Relaxed surfaces of Ni3InCdS2 (R-3m)

Miller indices refer to the conventional cell with roughly a = 5.3 Å, c = 13.6 Å. A slab's termination, or an adsorbate's site, needn't be the most stable one. Unless it was free, the lattice is the bulk crystal's, which may come from another functional.

A (0001) slab (2 Cd, 2 In, 6 Ni and 4 S atoms), relaxed in RPBE with the first 8 atoms held:
14
Lattice="5.4322 0 0 -2.7161 4.7044 0 0 0 23.0337" pbc="T T F"
S 0 3.136 5.933
In 0 0 7.398
Ni -1.33 2.369 7.489
Ni 1.33 2.369 7.489
Ni 0 4.672 7.489
S 2.716 1.568 8.963
Cd 0 3.136 9.832
S 0 0 10.701
In 2.716 1.568 11.915
Ni 0 1.605 12.185
Ni -1.326 3.902 12.185
Ni 1.326 3.902 12.185
S 0 3.136 13.785
Cd 0 0 14.348

A (0001) slab with H added as an adsorbate (2 Cd, 1 H, 2 In, 6 Ni and 4 S atoms), relaxed in RPBE with the first 8 atoms held:
15
Lattice="5.4322 0 0 -2.7161 4.7044 0 0 0 23.0337" pbc="T T F"
S 0 3.136 5.933
In 0 0 7.398
Ni -1.33 2.369 7.489
Ni 1.33 2.369 7.489
Ni 0 4.672 7.489
S 2.716 1.568 8.963
Cd 0 3.136 9.832
S 0 0 10.701
In 2.716 1.57 11.98
Ni 0 1.58 12.204
Ni -1.349 3.917 12.207
Ni 1.349 3.917 12.207
S 0 3.135 13.748
Cd 0 0.006 14.534
H 0 0.006 16.237

A (0001) slab with H added as an adsorbate (2 Cd, 1 H, 2 In, 6 Ni and 4 S atoms), relaxed in RPBE with the first 8 atoms held:
15
Lattice="5.4322 0 0 -2.7161 4.7044 0 0 0 23.0337" pbc="T T F"
Cd 0 0 6.113
S 0 3.136 6.745
Ni 0 1.568 8.321
In 2.716 1.568 8.321
Ni -1.358 3.92 8.321
Ni 1.358 3.92 8.321
S 0 0 9.832
Cd 0 3.136 10.701
S 2.716 1.568 11.453
In 0 0 12.973
Ni 2.716 0.02 13.061
Ni 1.375 2.342 13.061
Ni 4.057 2.342 13.061
H 2.716 1.568 13.933
S 0 3.136 14.56

A (0001) slab (2 Cd, 2 In, 6 Ni and 4 S atoms), relaxed in RPBE with the first 8 atoms held:
14
Lattice="5.4322 0 0 -2.7161 4.7044 0 0 0 23.0337" pbc="T T F"
Cd 0 0 6.113
S 0 3.136 6.745
Ni 0 1.568 8.321
In 2.716 1.568 8.321
Ni -1.358 3.92 8.321
Ni 1.358 3.92 8.321
S 0 0 9.832
Cd 0 3.136 10.701
S 2.717 1.569 11.556
Ni -1.329 2.369 13.033
Ni 1.331 2.369 13.034
Ni 0.001 4.673 13.034
In 0.001 0.001 13.129
S 0.001 3.137 14.591
